Relaxed crystal structures

AlTi4N3 (P63/mmc), relaxed in r2SCAN:
{"group": "P6_3/mmc", "cell": {"a": 2.98, "c": 23.405}, "sites": [["Al", "2c", "1/3", "2/3", 0.25], ["Ti", "4e", 0, 0, 0.1544], ["Ti", "4f", "1/3", "2/3", 0.0539], ["N", "2a", 0, 0, 0], ["N", "4f", "1/3", "2/3", 0.6052]]}

La3AlN (Pm-3m), relaxed in PBEsol:
{"group": "Pm-3m", "cell": {"a": 5.025}, "sites": [["La", "3c", 0, 0.5, 0.5], ["Al", "1a", 0, 0, 0], ["N", "1b", 0.5, 0.5, 0.5]]}

Hf3AlN (Cmcm), relaxed in r2SCAN:
{"group": "Cmcm", "cell": {"a": 3.308, "b": 11.345, "c": 8.856}, "sites": [["Hf", "4c", 0, 0.0434, 0.25], ["Hf", "8f", 0, 0.3714, 0.0421], ["Al", "4c", 0, 0.7468, 0.25], ["N", "4a", 0, 0, 0]]}

Ti3NiAl2N (Fd-3m), relaxed in r2SCAN:
{"group": "Fd-3m", "origin": 2, "cell": {"a": 11.318}, "sites": [["Ti", "48f", 0.4397, 0.125, 0.125], ["Ni", "16c", 0, 0, 0], ["Al", "32e", 0.2074, 0.2074, 0.2074], ["N", "16d", 0.5, 0.5, 0.5]]}

Nb3Al2N (P4132), relaxed in r2SCAN:
{"group": "P4_132", "cell": {"a": 7.036}, "sites": [["Nb", "12d", 0.125, 0.2051, 0.4551], ["Al", "8c", 0.0716, 0.0716, 0.0716], ["N", "4a", 0.375, 0.375, 0.375]]}
